Relaxed crystal structures

RbNi2S3 (R-3m), relaxed in r2SCAN:
{"group": "R-3m", "cell": {"a": 6.617, "c": 20.253}, "sites": [["Rb", "6c", 0, 0, 0.1943], ["Ni", "3a", 0, 0, 0], ["Ni", "9e", 0.5, 0, 0], ["S", "18h", 0.1621, 0.8379, 0.6111]]}

RbTaS3 (P63mc), relaxed in r2SCAN:
{"group": "P6_3mc", "cell": {"a": 7.176, "c": 6.019}, "sites": [["Rb", "2b", "1/3", "2/3", 0.75], ["Ta", "2a", 0, 0, 0.0528], ["S", "6c", 0.1582, 0.8418, 0.2553]]}

RbTaS3 (Pna21), relaxed in r2SCAN:
{"group": "Pna2_1", "cell": {"a": 12.832, "b": 7.343, "c": 6.239}, "sites": [["Rb", "4a", 0.1589, 0.0114, 0], ["Ta", "4a", 0.0207, 0.4338, 0.3674], ["S", "4a", 0.0946, 0.186, 0.498], ["S", "4a", 0.092, 0.6762, 0.5755], ["S", "4a", 0.1348, 0.5313, 0.0738]]}

RbPaS3 (I4/mcm), relaxed in r2SCAN:
{"group": "I4/mcm", "cell": {"a": 7.422, "c": 10.522}, "sites": [["Rb", "4b", 0, 0.5, 0.25], ["Pa", "4c", 0, 0, 0], ["S", "4a", 0, 0, 0.25], ["S", "8h", 0.2349, 0.7349, 0]]}
